Relaxed structures: P42/mnm ZnF2(100) on Fm-3m CaO(100)

5 cells of ZnF2(100) on 6 of CaO(100), with [012] along [01-3]; the film is strained by −2.9% and −3.2% in the plane and +4.4% along its normal. The learned potential PET-MAD placed the film on the substrate, for up to three pairs of terminations. DFT then relaxed up to 6 Å on each side of the interface, with the rest of the substrate held and the rest of the film rigid, and the same atoms of each slab alone.

The interface (48 Ca, 80 F, 48 O and 40 Zn atoms), relaxed in r2SCAN+rVV10:
216
Lattice="3.3892 6.7783 0 -6.7783 6.7783 0 0 0 51.84" pbc="T T F"
Ca -1.694 5.081 6.734
Ca 1.696 5.081 6.734
Ca -5.083 8.47 6.734
Ca -1.694 8.47 6.734
Ca 1.696 8.47 6.734
Ca -1.694 11.859 6.734
O -0.001 3.386 6.765
O -3.39 6.775 6.765
O -0.001 6.775 6.765
O 3.389 6.775 6.765
O -3.39 10.165 6.765
O -0.001 10.165 6.765
Ca -3.388 3.388 9.1
Ca 0.001 3.388 9.1
O -1.695 5.084 9.11
O 1.694 5.084 9.11
Ca -6.778 6.777 9.1
Ca -3.389 6.777 9.1
Ca 0.001 6.777 9.1
O -5.085 8.473 9.11
O -1.695 8.473 9.11
O 1.694 8.473 9.11
Ca -3.389 10.166 9.1
O -1.695 11.862 9.11
O 0 0 11.491
Ca -1.695 1.695 11.491
O -3.389 3.389 11.491
O 0 3.389 11.491
Ca -5.084 5.084 11.491
Ca -1.695 5.084 11.491
Ca 1.695 5.084 11.491
O -3.389 6.778 11.491
O 0 6.778 11.491
Ca -5.084 8.473 11.491
Ca -1.695 8.473 11.491
O -3.389 10.168 11.491
Ca 0 0 13.888
O -1.695 1.695 13.888
Ca -3.389 3.389 13.888
Ca 0 3.389 13.888
O -5.084 5.084 13.888
O -1.695 5.084 13.888
O 1.695 5.084 13.888
Ca -3.389 6.778 13.888
Ca 0 6.778 13.888
O -5.084 8.473 13.888
O -1.695 8.473 13.888
Ca -3.389 10.168 13.888
O 0 0 16.284
Ca -1.695 1.695 16.284
O -3.389 3.389 16.284
O 0 3.389 16.284
Ca -5.084 5.084 16.284
Ca -1.695 5.084 16.284
Ca 1.695 5.084 16.284
O -3.389 6.778 16.284
O 0 6.778 16.284
Ca -5.084 8.473 16.284
Ca -1.695 8.473 16.284
O -3.389 10.168 16.284
Ca 0 0 18.681
O -1.695 1.695 18.681
Ca -3.389 3.389 18.681
Ca 0 3.389 18.681
O -5.084 5.084 18.681
O -1.695 5.084 18.681
O 1.695 5.084 18.681
Ca -3.389 6.778 18.681
Ca 0 6.778 18.681
O -5.084 8.473 18.681
O -1.695 8.473 18.681
Ca -3.389 10.168 18.681
Ca -1.726 5.096 21.049
O -0.008 0.012 21.063
O -3.373 3.414 21.106
O -0.051 3.42 21.103
Ca -5.088 5.092 21.084
Ca 1.694 5.088 21.05
O -0.031 6.749 21.097
O -3.395 6.769 21.102
Ca -5.099 8.477 21.063
Ca -1.705 8.467 21.069
Ca 1.682 8.476 21.086
O -3.387 10.164 21.061
O 1.69 5.058 23.311
O -1.694 8.403 23.332
Ca 0.041 3.378 23.445
O -5.08 5.111 23.407
O -5.145 8.539 23.369
O 1.678 8.481 23.406
Ca -3.38 10.201 23.428
Ca 0.029 6.788 23.471
Ca 3.345 6.755 23.467
Ca -3.497 6.878 23.519
Ca -0.086 10.096 23.523
O -1.8 5.164 23.875
F -2.322 9.881 25.601
F -2.886 3.421 25.841
Zn -1.771 5.087 25.798
F 0.167 5.423 25.764
F 2.826 6.659 25.806
F -4.48 7.775 25.986
Zn 0.512 1.15 26.778
Zn 1.09 6.726 26.842
Zn -3.662 9.332 26.842
Zn -1.049 10.805 26.828
F -3.337 5.614 27.239
F 1.253 2.924 27.39
F -0.69 7.261 27.401
F -1.321 1.557 27.537
F -2.823 11.006 27.702
F -1.054 4.24 28.123
F 1.673 5.598 28.346
F -5.743 6.863 28.344
F -3.071 8.289 28.37
F -0.433 9.762 28.4
Zn -1.944 2.734 29.058
Zn 0.674 4.016 29.061
Zn -3.892 6.612 29.064
Zn -1.198 8.027 29.135
Zn -3.316 12.09 29.262
F -0.141 2.417 29.977
F -4.831 5.11 29.994
F -2.133 6.443 29.962
F 0.607 7.865 29.986
F -4.296 10.512 30.012
F -2.494 3.774 30.689
F 0.192 5.146 30.663
F 2.93 6.456 30.745
F -4.531 7.803 30.672
F -1.827 9.176 30.695
Zn 0.44 1.266 31.557
Zn -1.594 5.333 31.557
Zn 1.118 6.688 31.557
Zn -3.627 9.4 31.557
Zn -0.916 10.755 31.557
F -1.333 1.426 32.497
F 1.378 2.782 32.497
F -3.366 5.493 32.497
F -0.655 6.849 32.497
F -2.689 10.916 32.497
F -0.993 4.141 33.065
F 1.719 5.496 33.065
F -5.737 6.852 33.065
F -3.026 8.208 33.065
F -0.315 9.563 33.065
Zn -1.931 2.623 34.003
Zn 0.781 3.979 34.003
Zn -3.964 6.69 34.003
Zn -1.253 8.046 34.003
Zn -3.286 12.113 34.003
F -0.158 2.461 34.941
F -4.903 5.172 34.941
F -2.192 6.528 34.941
F 0.519 7.883 34.941
F -4.226 10.595 34.941
F -2.531 3.815 35.511
F 0.18 5.17 35.511
F 2.891 6.526 35.511
F -4.565 7.882 35.511
F -1.853 9.238 35.511
Zn 0.44 1.266 36.448
Zn -1.594 5.333 36.448
Zn 1.118 6.688 36.448
Zn -3.627 9.4 36.448
Zn -0.916 10.755 36.448
F -1.333 1.426 37.388
F 1.378 2.782 37.388
F -3.366 5.493 37.388
F -0.655 6.849 37.388
F -2.689 10.916 37.388
F -0.993 4.141 37.956
F 1.719 5.496 37.956
F -5.737 6.852 37.956
F -3.026 8.208 37.956
F -0.315 9.563 37.956
Zn -1.931 2.623 38.894
Zn 0.781 3.979 38.894
Zn -3.964 6.69 38.894
Zn -1.253 8.046 38.894
Zn -3.286 12.113 38.894
F -0.136 2.419 39.782
F -4.881 5.13 39.782
F -2.169 6.486 39.782
F 0.542 7.841 39.782
F -4.203 10.553 39.782
F -2.508 3.772 40.456
F 0.204 5.128 40.456
F 2.915 6.484 40.456
F -4.541 7.839 40.456
F -1.83 9.195 40.456
Zn 0.436 1.273 41.335
Zn -1.597 5.34 41.335
Zn 1.114 6.696 41.335
Zn -3.631 9.407 41.335
Zn -0.919 10.763 41.335
F -1.381 1.52 42.182
F 1.33 2.876 42.182
F -3.415 5.587 42.182
F -0.704 6.943 42.182
F -2.737 11.01 42.182
F -1.061 4.274 42.947
F 1.65 5.63 42.947
F -5.806 6.986 42.947
F -3.094 8.341 42.947
F -0.383 9.697 42.947
Zn -1.921 2.601 43.783
Zn 0.791 3.957 43.783
Zn -3.954 6.668 43.783
Zn -1.243 8.024 43.783
Zn -3.276 12.091 43.783
F -0.279 2.704 44.769
F -5.024 5.415 44.769
F -2.312 6.771 44.769
F 0.399 8.126 44.769
F -4.346 10.838 44.769

The strained slab of P42/mnm ZnF2(100) alone (80 F and 40 Zn atoms), relaxed in r2SCAN+rVV10:
120
Lattice="3.3892 6.7783 0 -6.7783 6.7783 0 0 0 33.6" pbc="T T F"
F -2.733 4.072 7.26
F -0.024 5.434 7.257
F 2.688 6.79 7.257
F -4.769 8.146 7.258
F -2.056 9.498 7.259
Zn 0.366 1.265 8.242
Zn -1.667 5.331 8.241
Zn 1.044 6.688 8.241
Zn -3.7 9.399 8.241
Zn -0.986 10.751 8.243
F -1.486 1.583 9.077
F 1.226 2.939 9.076
F -3.519 5.651 9.073
F -0.808 7.005 9.076
F -2.841 11.073 9.075
F -1.129 4.251 9.844
F 1.582 5.606 9.842
F -5.873 6.964 9.842
F -3.162 8.318 9.843
F -0.451 9.675 9.845
Zn -2.022 2.649 10.692
Zn 0.689 4.004 10.691
Zn -4.055 6.716 10.69
Zn -1.344 8.071 10.691
Zn -3.378 12.138 10.689
F -0.221 2.436 11.572
F -4.967 5.149 11.571
F -2.256 6.503 11.571
F 0.456 7.859 11.572
F -4.289 10.571 11.571
F -2.594 3.794 12.246
F 0.117 5.151 12.244
F 2.828 6.507 12.243
F -4.628 7.862 12.244
F -1.917 9.217 12.244
Zn 0.355 1.288 13.132
Zn -1.678 5.355 13.132
Zn 1.033 6.71 13.132
Zn -3.712 9.422 13.132
Zn -1.001 10.777 13.132
F -1.418 1.448 14.071
F 1.294 2.804 14.071
F -3.451 5.515 14.071
F -0.74 6.871 14.071
F -2.773 10.938 14.071
F -1.077 4.163 14.639
F 1.634 5.518 14.639
F -5.822 6.874 14.639
F -3.111 8.23 14.639
F -0.4 9.585 14.639
Zn -2.016 2.645 15.578
Zn 0.696 4 15.578
Zn -4.049 6.712 15.578
Zn -1.338 8.067 15.578
Zn -3.371 12.134 15.578
F -0.243 2.482 16.516
F -4.988 5.194 16.516
F -2.277 6.55 16.516
F 0.435 7.905 16.516
F -4.31 10.617 16.516
F -2.616 3.837 17.086
F 0.095 5.192 17.086
F 2.807 6.548 17.086
F -4.65 7.904 17.086
F -1.938 9.259 17.086
Zn 0.355 1.288 18.023
Zn -1.678 5.355 18.023
Zn 1.033 6.71 18.023
Zn -3.712 9.422 18.023
Zn -1.001 10.777 18.023
F -1.418 1.448 18.962
F 1.294 2.804 18.962
F -3.451 5.515 18.962
F -0.74 6.871 18.962
F -2.773 10.938 18.962
F -1.077 4.163 19.53
F 1.634 5.518 19.53
F -5.822 6.874 19.53
F -3.111 8.23 19.53
F -0.4 9.585 19.53
Zn -2.016 2.645 20.469
Zn 0.696 4 20.469
Zn -4.049 6.712 20.469
Zn -1.338 8.067 20.469
Zn -3.371 12.134 20.469
F -0.221 2.441 21.357
F -4.965 5.152 21.357
F -2.254 6.508 21.357
F 0.457 7.863 21.357
F -4.287 10.575 21.357
F -2.592 3.794 22.031
F 0.119 5.15 22.031
F 2.83 6.505 22.031
F -4.626 7.861 22.031
F -1.915 9.217 22.031
Zn 0.352 1.295 22.91
Zn -1.682 5.362 22.91
Zn 1.03 6.718 22.91
Zn -3.715 9.429 22.91
Zn -1.004 10.784 22.91
F -1.466 1.542 23.756
F 1.245 2.898 23.756
F -3.5 5.609 23.756
F -0.788 6.965 23.756
F -2.822 11.031 23.756
F -1.146 4.296 24.522
F 1.566 5.652 24.522
F -5.891 7.008 24.522
F -3.179 8.363 24.522
F -0.468 9.719 24.522
Zn -2.005 2.623 25.358
Zn 0.706 3.979 25.358
Zn -4.039 6.69 25.358
Zn -1.328 8.046 25.358
Zn -3.361 12.113 25.358
F -0.364 2.725 26.343
F -5.109 5.437 26.343
F -2.397 6.793 26.343
F 0.314 8.148 26.343
F -4.431 10.86 26.343
